Relaxed crystal structures

NaSbTe2 (R-3m), relaxed in HSE06+D3:
{"group": "R-3m", "cell": {"a": 4.288, "c": 21.963}, "sites": [["Na", "3a", 0, 0, 0], ["Sb", "3b", 0, 0, 0.5], ["Te", "6c", 0, 0, 0.2458]]}

NdSb3Te6 (P21/m), relaxed in HSE06+D3:
{"group": "P2_1/m", "cell": {"a": 12.744, "b": 4.175, "c": 12.529, "beta": 109.9}, "sites": [["Nd", "2e", 0.1941, 0.25, 0.0482], ["Sb", "2e", 0.347, 0.25, 0.4595], ["Sb", "2e", 0.6027, 0.25, 0.1395], ["Sb", "2e", 0.9585, 0.25, 0.6839], ["Te", "2e", 0.1296, 0.25, 0.4896], ["Te", "2e", 0.2357, 0.25, 0.8037], ["Te", "2e", 0.5558, 0.25, 0.3762], ["Te", "2e", 0.6036, 0.25, 0.9104], ["Te", "2e", 0.7611, 0.25, 0.7422], ["Te", "2e", 0.973, 0.25, 0.1148]]}

NdSb3Te6 (R-3m), relaxed in HSE06+D3:
{"group": "R-3m", "cell": {"a": 8.523, "c": 30.264}, "sites": [["Nd", "6c", 0, 0, 0.3961], ["Sb", "18h", 0.1639, 0.8361, 0.9333], ["Te", "3a", 0, 0, 0], ["Te", "6c", 0, 0, 0.214], ["Te", "9e", 0.5, 0, 0], ["Te", "18h", 0.1718, 0.8282, 0.5448]]}

ScSb3Te6 (P21/m), relaxed in HSE06+D3:
{"group": "P2_1/m", "cell": {"a": 12.657, "b": 4.066, "c": 12.293, "beta": 110.09}, "sites": [["Sc", "2e", 0.1884, 0.25, 0.048], ["Sb", "2e", 0.3442, 0.25, 0.4518], ["Sb", "2e", 0.5966, 0.25, 0.1306], ["Sb", "2e", 0.9661, 0.25, 0.685], ["Te", "2e", 0.1304, 0.25, 0.4929], ["Te", "2e", 0.2386, 0.25, 0.8159], ["Te", "2e", 0.5601, 0.25, 0.3776], ["Te", "2e", 0.6197, 0.25, 0.9068], ["Te", "2e", 0.7764, 0.25, 0.757], ["Te", "2e", 0.9663, 0.25, 0.1013]]}
